Relaxed crystal structures

BaSm2CoO5 (Immm), relaxed in HSE06:
{"group": "Immm", "cell": {"a": 3.781, "b": 5.883, "c": 11.696}, "sites": [["Ba", "2a", 0, 0, 0], ["Sm", "4j", 0.5, 0, 0.2971], ["Co", "2c", 0.5, 0.5, 0], ["O", "2d", 0.5, 0, 0.5], ["O", "8l", 0, 0.2422, 0.3522]]}

NiCo2O4 (Imma), relaxed in HSE06:
{"group": "Imma", "cell": {"a": 5.667, "b": 5.619, "c": 8.37}, "sites": [["Co", "4e", 0, 0.25, 0.1184], ["Ni", "4b", 0, 0, 0.5], ["Co", "4d", 0.25, 0.25, 0.75], ["O", "8h", 0, 0.9743, 0.2538], ["O", "8i", 0.2794, 0.25, 0.9773]]}

NiCoFeO4 (Imma), relaxed in HSE06:
{"group": "Imma", "cell": {"a": 5.948, "b": 5.908, "c": 8.11}, "sites": [["Co", "4e", 0, 0.25, 0.1175], ["Ni", "4b", 0, 0, 0.5], ["Fe", "4d", 0.25, 0.25, 0.75], ["O", "8h", 0, 0.9821, 0.2475], ["O", "8i", 0.262, 0.25, 0.9966]]}

KBaCo2O4 (I-4), relaxed in HSE06:
{"group": "I-4", "cell": {"a": 5.831, "c": 7.164}, "sites": [["Co", "2a", 0, 0, 0], ["Co", "2c", 0, 0.5, 0.25], ["K", "2b", 0, 0, 0.5], ["Ba", "2d", 0, 0.5, 0.75], ["O", "8g", 0.1473, 0.2448, 0.1159]]}

MgCoFeO4 (Imma), relaxed in HSE06:
{"group": "Imma", "cell": {"a": 5.945, "b": 5.927, "c": 8.178}, "sites": [["Co", "4e", 0, 0.25, 0.1154], ["Mg", "4b", 0, 0, 0.5], ["Fe", "4d", 0.25, 0.25, 0.75], ["O", "8h", 0, 0.9834, 0.2479], ["O", "8i", 0.2609, 0.25, 0.9932]]}

BaYCo2O5 (P4/nmm), relaxed in HSE06:
{"group": "P4/nmm", "origin": 2, "cell": {"a": 5.515, "c": 7.465}, "sites": [["Ba", "2a", 0.75, 0.25, 0], ["Y", "2b", 0.75, 0.25, 0.5], ["Co", "2c", 0.25, 0.25, 0.2747], ["Co", "2c", 0.25, 0.25, 0.7543], ["O", "2c", 0.25, 0.25, -0.0058], ["O", "8j", 0.5049, 0.5049, 0.3123]]}

CoFe3O6 (R3), relaxed in HSE06:
{"group": "R3", "cell": {"a": 4.965, "c": 13.538}, "sites": [["Co", "3a", 0, 0, 0.347], ["Fe", "3a", 0, 0, 0.1423], ["Fe", "3a", 0, 0, 0.6527], ["Fe", "3a", 0, 0, 0.8602], ["O", "9b", 0.3003, 0.0035, 0.2573], ["O", "9b", 0.6974, 0.0165, 0.7532]]}

CoFe3O6 (Cm), relaxed in HSE06:
{"group": "Cm", "cell": {"a": 12.267, "b": 3.007, "c": 5.882, "beta": 104.6}, "sites": [["Fe", "2a", 0.0905, 0, 0.7946], ["Fe", "2a", 0.9058, 0, 0.195], ["Co", "2a", 0.3404, 0, 0.6708], ["Fe", "2a", 0.6618, 0, 0.32], ["O", "2a", 0.1684, 0, 0.1116], ["O", "2a", 0.8388, 0, 0.8743], ["O", "2a", 0.1791, 0, 0.5714], ["O", "2a", 0.8308, 0, 0.4485], ["O", "2a", 0.4954, 0, 0.2549], ["O", "2a", 0.5008, 0, 0.7453]]}

CoFe3O6 (P-1), relaxed in HSE06:
{"group": "P-1", "cell": {"a": 6.4, "b": 6.097, "c": 5.942, "alpha": 90, "beta": 104.16, "gamma": 76.22}, "sites": [["Co", "2i", 0.1985, 0.9506, 0.7993], ["Fe", "2i", 0.1876, 0.4529, 0.796], ["Fe", "2i", 0.6918, 0.8266, 0.6822], ["Fe", "2i", 0.6907, 0.3279, 0.6818], ["O", "2i", 0.3205, 0.92, 0.1075], ["O", "2i", 0.3232, 0.4189, 0.1104], ["O", "2i", 0.3448, 0.915, 0.5659], ["O", "2i", 0.3472, 0.412, 0.5653], ["O", "2i", 0.9902, 0.7547, 0.2559], ["O", "2i", 0.9895, 0.2503, 0.2555]]}
